Relaxed structures: In0.3125Al0.6875As0.6875Sb0.3125/InP on InP(110)

Each layer is strained to the substrate's lattice, and an alloy is one quasirandom cell.

A superlattice of the two layers (Al22As22In42P32Sb10), relaxed in r2SCAN:
128
Lattice="8.3226 0 0 0 11.77 0 0 0 33.561" pbc="T T T"
In 0.088 0.096 1.024
As 6.222 4.574 0.981
Al 0.007 5.874 0.959
Al 4.161 5.946 1.041
As 2.207 10.38 1.012
Al 4.062 0.164 1.052
As 2.105 4.53 1.155
Sb 6.128 10.331 1.156
As 4.014 1.489 3.15
As 0.125 1.654 3.104
In 6.196 2.975 3.064
As 4.206 7.303 3.143
Sb 8.26 7.369 3.15
Al 2.11 3.059 3.164
In 2.185 8.978 3.22
Al 6.095 8.86 3.325
Al 4.033 5.906 5.156
As 6.115 10.49 5.177
In 0.005 0.174 5.259
Al 4.131 0.183 5.29
As 2.129 4.364 5.265
Al 0.164 5.824 5.259
Sb 6.227 4.488 5.371
As 2.183 10.471 5.396
In 6.214 8.954 7.293
As 4.138 1.578 7.393
As 0.014 1.743 7.392
Al 2.124 3.056 7.403
Sb 4.025 7.317 7.368
Sb 0.146 7.381 7.372
Al 2.129 9.087 7.418
Al 6.193 2.97 7.502
As 6.215 4.487 9.431
As 2.207 10.428 9.444
In 0.109 0.178 9.492
Al 4.051 0.223 9.48
As 2.113 4.408 9.532
Al 0.02 5.776 9.471
Al 4.148 5.854 9.564
Sb 6.137 10.425 9.63
As 4.009 1.497 11.596
As 0.126 1.661 11.618
Al 2.109 3.047 11.624
In 6.195 2.965 11.572
As 4.209 7.274 11.601
Sb 8.257 7.332 11.607
In 2.182 8.95 11.63
Al 6.099 8.844 11.744
Al 4.039 5.908 13.634
As 6.113 10.459 13.619
In 0.006 0.124 13.717
Al 4.135 0.154 13.691
As 2.127 4.36 13.731
Al 0.157 5.818 13.733
As 2.191 10.438 13.828
Sb 6.229 4.478 13.889
As 4.158 1.548 15.764
Al 2.109 2.974 15.84
Sb 0.124 7.423 15.796
Sb 4.037 7.384 15.793
In 6.221 9.026 15.811
As 0.011 1.629 15.887
Al 2.105 9.105 15.898
Al 6.221 2.909 15.999
In 4.151 0.009 17.935
P 2.088 4.225 17.87
P 6.24 4.251 17.944
P 2.083 10.29 17.922
In 0.019 0.017 17.977
In 0.014 5.725 17.993
In 4.152 5.717 18.008
P 6.249 10.339 17.974
In 2.083 2.853 20.032
P 4.167 7.264 20.032
P 8.322 7.254 20.034
In 2.08 8.736 19.973
In 6.247 8.752 19.985
P 0.006 1.402 20.098
P 4.16 1.398 20.067
In 6.244 2.853 20.071
P 2.084 4.351 22.101
P 6.242 4.352 22.127
In 0.002 5.821 22.143
In 4.163 5.825 22.14
P 2.083 10.187 22.088
P 6.244 10.192 22.103
In 0.004 11.663 22.141
In 4.161 11.665 22.126
P 0.003 1.392 24.202
P 4.161 1.383 24.206
In 2.085 2.868 24.184
In 6.24 2.861 24.194
P 0.003 7.276 24.228
P 4.161 7.276 24.228
In 2.083 8.746 24.194
In 6.242 8.744 24.201
P 2.084 4.321 26.287
P 6.24 4.328 26.279
In 0.003 5.798 26.307
In 4.16 5.803 26.311
P 2.082 10.225 26.273
P 6.243 10.228 26.273
In 0.002 11.696 26.285
In 4.161 11.697 26.305
P 4.165 1.368 28.416
P 8.321 1.379 28.373
In 2.085 2.843 28.369
In 6.24 2.851 28.351
P -0.001 7.289 28.379
P 4.162 7.295 28.384
In 2.08 8.764 28.36
In 6.243 8.768 28.358
P 2.086 4.342 30.429
P 6.237 4.352 30.402
In 0.007 5.806 30.453
In 4.155 5.807 30.455
P 2.076 10.215 30.461
P 6.245 10.205 30.466
In 0 11.701 30.474
In 4.16 11.686 30.532
P 0.006 1.502 32.484
In 6.216 2.923 32.499
In 2.099 8.729 32.53
In 6.235 8.667 32.503
P 4.145 1.431 32.619
In 2.096 2.956 32.561
P 0.027 7.224 32.58
P 4.144 7.206 32.596
